Relaxed point defects in CdS (Fm-3m)

Each is one defect in a periodic cell, named by the atoms that it adds and removes. Nearby atoms may have rearranged, and its site needn't be the most stable one. Unless it was free, the lattice is the bulk crystal's, which may come from another functional.

One S vacancy (Cd27S26, charge +2), loosely relaxed in r2SCAN:
53
Lattice="-8.1801 0 8.1801 0 8.1801 8.1801 -8.1801 8.1801 0" pbc="T T T"
Cd -5.452 2.729 2.724
S -2.766 2.73 2.725
Cd -0.164 2.722 2.735
S -5.451 5.415 2.723
Cd -5.456 8.012 2.723
S -8.16 8.211 2.713
S -5.452 2.716 5.411
Cd -2.724 2.727 5.448
S -8.189 5.425 5.439
S -2.731 5.443 5.429
Cd -5.459 5.451 5.448
S -10.918 8.185 5.439
S -5.468 8.219 5.372
S -8.12 10.909 5.396
Cd -0.012 5.47 5.465
Cd -8.197 8.164 5.457
Cd -5.473 10.913 5.612
Cd -5.431 2.729 8.009
Cd -10.899 2.726 8.176
S -8.128 2.718 8.238
S -10.9 5.443 8.194
Cd -8.171 5.448 8.179
S -5.447 5.384 8.207
Cd -13.624 5.46 8.178
Cd -2.712 5.468 8.155
Cd -10.889 8.168 8.163
S -8.144 8.182 8.183
Cd -5.446 8.18 8.176
S -2.755 8.193 8.161
S -10.924 10.904 8.201
Cd -8.179 10.909 8.175
S -5.446 10.912 8.216
S -8.167 13.635 8.19
S -13.622 8.257 8.26
S -8.105 5.4 10.913
Cd -10.906 5.453 10.899
Cd -5.452 5.618 10.905
S -10.931 8.222 10.901
Cd -8.181 8.179 10.912
S -5.452 8.222 10.901
Cd -2.726 8.179 10.89
Cd -10.74 10.903 10.878
S -8.138 10.907 10.908
S -10.98 13.574 10.882
Cd -8.182 13.631 10.906
Cd -10.911 8.18 13.622
S -8.174 8.205 13.636
Cd -5.46 8.18 13.63
S -11 10.911 13.55
Cd -8.177 10.904 13.627
S -13.635 13.62 13.61
Cd -10.909 13.634 13.625
Cd -8.181 8.179 16.351

One Cd vacancy (Cd26S27, charge -2), relaxed in r2SCAN:
53
Lattice="-8.1801 0 8.1801 0 8.1801 8.1801 -8.1801 8.1801 0" pbc="T T T"
Cd -5.498 5.496 0.002
S -2.744 2.747 2.738
Cd -0.002 2.678 2.679
Cd -8.182 5.5 2.684
S -5.443 5.453 2.738
Cd -5.499 8.178 2.687
S -8.195 8.183 2.838
S -5.441 2.749 5.445
S -8.19 5.43 5.43
S -2.739 5.451 5.45
S -10.938 8.179 5.423
Cd -8.191 8.178 5.435
S -5.441 8.178 5.435
S -8.187 10.929 5.43
Cd -10.904 5.456 5.459
Cd -5.468 5.462 5.465
Cd -0.005 5.497 5.501
Cd -2.688 8.177 5.497
Cd -10.904 10.898 5.458
Cd -5.468 10.892 5.463
Cd -5.503 2.68 8.182
S -8.183 2.823 8.18
S -10.927 5.429 8.175
Cd -8.181 5.424 8.181
S -5.442 5.433 8.182
Cd -2.683 5.499 8.179
S -13.53 8.179 8.175
Cd -10.931 8.179 8.17
S -8.185 8.179 8.176
Cd -5.429 8.176 8.188
S -2.829 8.177 8.19
S -10.929 10.93 8.18
Cd -8.182 10.93 8.179
S -5.433 10.924 8.182
Cd -2.683 10.859 8.178
S -8.179 13.531 8.185
S -8.18 5.426 10.926
Cd -10.898 5.461 10.897
Cd -5.462 5.456 10.901
S -10.923 8.177 10.928
Cd -8.172 8.177 10.927
S -5.428 8.177 10.929
Cd -2.678 8.179 10.856
S -13.629 10.904 10.915
Cd -10.9 10.895 10.897
S -8.175 10.927 10.932
Cd -5.461 10.899 10.902
S -10.926 13.61 10.917
S -8.169 8.176 13.526
S -10.919 10.902 13.623
S -13.62 13.606 13.619
Cd -8.185 10.86 13.681
Cd -13.683 16.357 13.684

One interstitial S atom (Cd27S28, charge -2), relaxed in r2SCAN:
55
Lattice="-8.1801 0 8.1801 0 8.1801 8.1801 -8.1801 8.1801 0" pbc="T T T"
Cd -2.713 2.71 0.028
Cd -5.48 5.48 0.051
Cd -2.701 0.016 2.702
Cd -0.016 2.708 2.712
S -2.747 2.765 2.733
Cd -8.122 5.484 2.692
S -5.442 5.464 2.729
Cd -5.471 8.103 2.706
S -8.211 8.208 2.738
S -5.434 2.76 5.434
S -2.744 5.461 5.429
Cd -8.181 8.181 5.434
Cd -5.476 0.016 5.479
Cd -8.158 2.708 5.467
Cd -10.84 5.54 5.507
S -8.168 5.452 5.46
Cd -5.469 5.462 5.478
Cd -0.037 5.48 5.478
Cd -2.711 8.12 5.467
S -10.901 8.187 5.455
S -5.486 8.152 5.483
Cd -5.546 10.835 5.536
Cd -10.9 10.893 5.464
S -8.211 10.898 5.47
Cd -2.697 5.481 8.15
Cd -8.181 0.018 8.172
S -8.176 2.744 8.18
Cd -5.467 2.703 8.169
Cd -8.181 5.437 8.179
S -5.442 5.437 8.186
S -10.9 5.455 8.183
S -13.616 8.207 8.153
Cd -10.922 8.179 8.181
S -8.171 8.159 8.183
Cd -5.439 8.181 8.178
S -2.75 8.193 8.197
S -10.882 10.895 8.163
Cd -8.181 10.927 8.18
S -5.48 10.899 8.203
S -8.195 13.638 8.165
S -13.871 10.569 10.677
S -10.619 13.846 10.664
Cd -5.524 5.551 10.837
Cd -10.835 10.858 10.838
S -8.178 5.443 10.909
Cd -10.877 5.468 10.882
S -10.872 8.157 10.875
Cd -8.182 8.182 10.919
S -5.445 8.181 10.912
S -8.153 10.894 10.886
Cd -5.46 10.887 10.899
S -12.299 12.278 12.276
S -8.164 8.199 13.61
S -10.663 10.598 13.886
S -13.9 13.858 13.926

One interstitial Cd atom (Cd28S27, charge +2), loosely relaxed in r2SCAN:
55
Lattice="-8.1801 0 8.1801 0 8.1801 8.1801 -8.1801 8.1801 0" pbc="T T T"
Cd -8.181 8.177 0.01
Cd -2.726 2.707 0.076
Cd -5.468 5.458 0.056
Cd -2.726 0.056 2.709
S -2.764 2.737 2.709
Cd -5.46 8.13 2.739
S -8.146 8.196 2.74
S -5.506 5.434 2.765
Cd -2.748 5.387 2.794
Cd -5.472 0.039 5.447
Cd -8.134 2.725 5.421
S -5.54 2.785 5.411
Cd -2.799 2.809 5.358
S -8.282 5.488 5.442
Cd -5.494 5.468 5.45
Cd -8.184 8.197 5.441
S -11.01 8.353 5.362
S -8.27 10.958 5.385
S -2.772 5.47 5.458
Cd -0.031 5.47 5.469
Cd -2.726 8.119 5.491
S -5.474 8.19 5.486
Cd -5.743 10.774 5.647
Cd -10.785 5.89 5.846
S -11.021 11 7.982
Cd -5.477 2.725 8.13
S -5.549 5.502 8.133
Cd -2.737 5.474 8.132
S -8.308 8.242 8.14
S -8.147 13.609 8.149
Cd -8.18 5.408 8.192
S -13.535 8.135 8.207
S -2.713 8.146 8.216
Cd -10.927 8.161 8.165
Cd -5.448 8.186 8.182
Cd -8.179 10.927 8.152
S -5.456 10.92 8.211
S -8.083 2.685 8.255
S -10.845 5.398 8.33
Cd -10.729 10.456 10.403
Cd -5.562 5.639 10.741
S -10.924 13.794 10.747
Cd -8.178 2.717 10.894
Cd -8.179 8.127 10.923
S -5.53 8.263 10.862
S -13.506 10.832 10.889
S -8.271 10.926 10.883
Cd -5.493 10.936 10.914
Cd -8.225 13.644 10.903
S -8.138 5.41 10.956
S -10.867 8.022 10.992
Cd -11.85 12.109 12.328
S -8.071 8.097 13.67
S -13.48 13.6 13.658
S -10.661 10.672 13.897

S in place of one Cd atom (Cd26S28, charge +2), loosely relaxed in r2SCAN:
54
Lattice="-8.1801 0 8.1801 0 8.1801 8.1801 -8.1801 8.1801 0" pbc="T T T"
S -0.279 0.292 0.305
S -8.267 8.221 2.376
S -2.723 2.742 2.742
S -5.438 5.511 2.727
Cd -2.724 5.457 2.739
Cd -8.18 11.017 2.844
S -8.201 5.635 5.283
S -5.525 2.726 5.405
Cd -5.449 5.443 5.422
Cd -10.894 5.453 5.449
S -10.941 8.196 5.417
S -8.151 10.75 5.425
Cd -2.73 2.737 5.458
S -2.715 5.442 5.538
Cd -13.66 8.159 5.537
Cd -8.219 8.192 5.607
S -5.323 8.178 5.6
S -5.65 5.324 8.127
S -8.159 13.543 8.127
Cd -11.009 2.846 8.194
S -10.713 5.413 8.188
Cd -8.184 5.602 8.205
S -13.51 8.111 8.17
Cd -10.949 8.155 8.193
Cd -5.611 8.191 8.152
S -2.36 8.29 8.233
Cd -13.573 10.825 8.162
S -10.95 10.872 8.172
Cd -8.199 10.958 8.163
S -5.415 10.963 8.164
Cd -10.864 13.524 8.16
Cd -5.505 13.652 8.165
S -8.171 2.379 8.255
S -8.286 8.271 8.254
S -5.445 8.179 10.691
Cd -8.191 13.573 10.82
S -10.967 13.669 10.769
Cd -5.459 5.426 10.886
Cd -13.53 8.163 10.864
S -10.882 8.152 10.945
Cd -8.168 8.197 10.946
S -13.641 10.803 10.928
Cd -10.915 10.904 10.908
S -8.21 10.935 10.87
Cd -5.467 10.914 10.888
S -8.155 5.418 10.96
Cd -2.873 8.186 11.026
S -8.096 8.158 13.526
Cd -8.16 10.867 13.525
Cd -10.817 8.179 13.577
Cd -13.605 10.9 13.633
S -13.57 13.599 13.596
S -10.779 10.916 13.659
Cd -16.329 13.69 13.665
